Relaxed point defects in CSi (F-43m)

Each is one defect in a periodic cell, named by the atoms that it adds and removes. Nearby atoms may have rearranged, and its site needn't be the most stable one. Unless it was free, the lattice is the bulk crystal's, which may come from another functional.

One interstitial H atom (C36HSi36, charge -1), loosely relaxed in HSE06:
73
Lattice="0 -4.3563 8.7126 8.7126 0 4.3563 -4.3563 8.7126 0" pbc="T T T"
Si 1.127 1.058 1.052
Si -1.085 3.268 1.094
C 2.179 0.004 2.226
C 0.006 2.173 2.17
C -2.187 4.352 2.187
C 2.177 4.368 2.187
C -0.011 6.544 2.175
Si 1.091 -1.083 3.276
Si -1.086 1.092 3.262
Si 3.264 1.09 3.279
Si 1.085 3.267 3.261
Si -1.092 5.45 3.262
Si 3.266 5.457 3.272
Si 1.081 7.624 3.263
C -0.003 0.005 4.361
C 4.361 0.007 4.362
C 8.662 0.009 4.358
C 2.177 2.187 4.361
C 6.527 2.191 4.357
C -0.003 4.355 4.353
C 4.344 4.356 4.36
C -2.183 6.537 4.356
C 2.167 6.536 4.363
Si 3.267 -1.094 5.448
Si 1.084 1.097 5.445
Si 5.448 1.092 5.449
Si -1.097 3.271 5.436
Si 3.258 3.273 5.448
Si -3.271 5.446 5.436
Si 1.074 5.446 5.449
Si 5.442 5.436 5.446
Si 3.255 7.629 5.442
C 0.002 -2.174 6.538
C 4.345 -2.181 6.543
C 2.179 0.01 6.526
C 6.53 0.001 6.54
C -0.006 2.183 6.538
C 4.351 2.179 6.535
C -2.185 4.361 6.487
C 2.176 4.363 6.535
C 4.355 6.541 6.535
Si 1.092 -1.071 7.626
Si 5.437 -1.092 7.625
Si -1.098 1.082 7.627
Si 3.265 1.089 7.63
Si 1.094 3.27 7.629
Si 5.439 3.266 7.63
Si 3.264 5.45 7.622
Si -3.234 3.307 7.664
Si -1.13 5.41 7.66
C 6.538 -2.17 8.715
C 2.179 -2.123 8.712
C -0.004 0.005 8.712
C 4.362 0.007 8.717
C -2.183 2.133 8.716
C 2.178 2.176 8.716
C 6.531 2.175 8.71
H -2.179 4.36 8.714
C 0.045 4.361 8.715
C 4.343 4.358 8.712
Si 5.451 -3.266 9.799
Si 3.261 -1.07 9.804
Si 7.624 -1.085 9.802
Si 1.079 1.096 9.807
Si 5.442 1.097 9.811
Si -1.128 3.305 9.766
Si 3.266 3.267 9.813
C 4.351 -2.174 10.89
C 6.532 -0.004 10.887
C 4.36 2.188 10.901
C 2.175 4.365 10.894
Si 7.612 -3.262 11.985
Si 5.436 -1.081 11.981
